Relaxed surfaces of HfBaSrLa2Sc2Ru2As2O8 (I4mm)

Miller indices refer to the conventional cell with roughly a = 4.1 Å, c = 34.1 Å. A slab's termination, or an adsorbate's site, needn't be the most stable one. Unless it was free, the lattice is the bulk crystal's, which may come from another functional.

A (001) slab (2 As, 1 Ba, 1 Hf, 2 La, 8 O, 2 Ru, 2 Sc and 1 Sr atoms), relaxed in r2SCAN with the first 7 atoms held:
19
Lattice="4.149 0 0 0 4.149 0 0 0 30.8876" pbc="T T F"
Ru 2.075 0 12.367
Ru 0 2.075 12.367
As 2.075 2.075 13.651
La 0 0 15.017
O 2.075 0 16.605
O 0 2.075 16.605
Sc 2.075 2.075 16.829
Sc 0 0 7.961
O 2.075 0 8.24
O 0 2.075 8.24
La 2.075 2.075 9.623
As 0 0 11.101
O 2.075 2.075 18.802
Sr 0 0 18.852
O 2.075 0 20.824
O 0 2.075 20.824
Hf 2.075 2.075 20.899
Ba 0 0 22.881
O 2.075 2.075 22.932

A (001) slab (4 As, 2 Ba, 2 Hf, 4 La, 16 O, 4 Ru, 4 Sc and 2 Sr atoms), relaxed in r2SCAN with the first 14 atoms held:
38
Lattice="5.8676 0 0 0 5.8676 0 0 0 30.9034" pbc="T T F"
Sc 0 0 14.075
Sc 2.934 2.934 14.075
O 1.467 1.467 14.302
O 4.401 1.467 14.302
O 1.467 4.401 14.302
O 4.401 4.401 14.302
La 2.934 0 15.919
La 0 2.934 15.919
As 0 0 17.261
As 2.934 2.934 17.261
Ru 1.467 1.467 18.542
Ru 4.401 1.467 18.542
Ru 1.467 4.401 18.542
Ru 4.401 4.401 18.542
O 0.28 0.28 7.93
O 2.654 2.654 7.93
Sr 2.779 0.155 8.17
Sr 0.155 2.779 8.17
O 4.401 4.401 9.694
O 4.401 1.467 9.929
Hf 2.944 2.944 9.911
O 1.467 4.401 9.929
Hf 5.858 5.858 9.911
O 1.467 1.467 10.167
O 3.01 3.01 12.048
O 5.791 5.791 12.048
Ba 2.927 0.007 12.101
Ba 0.007 2.927 12.101
As 2.934 0 19.811
As 0 2.934 19.811
La 0 0 21.29
La 2.934 2.934 21.29
O 1.467 1.467 22.672
O 4.401 1.467 22.672
O 1.467 4.401 22.672
O 4.401 4.401 22.672
Sc 2.934 0 22.95
Sc 0 2.934 22.95
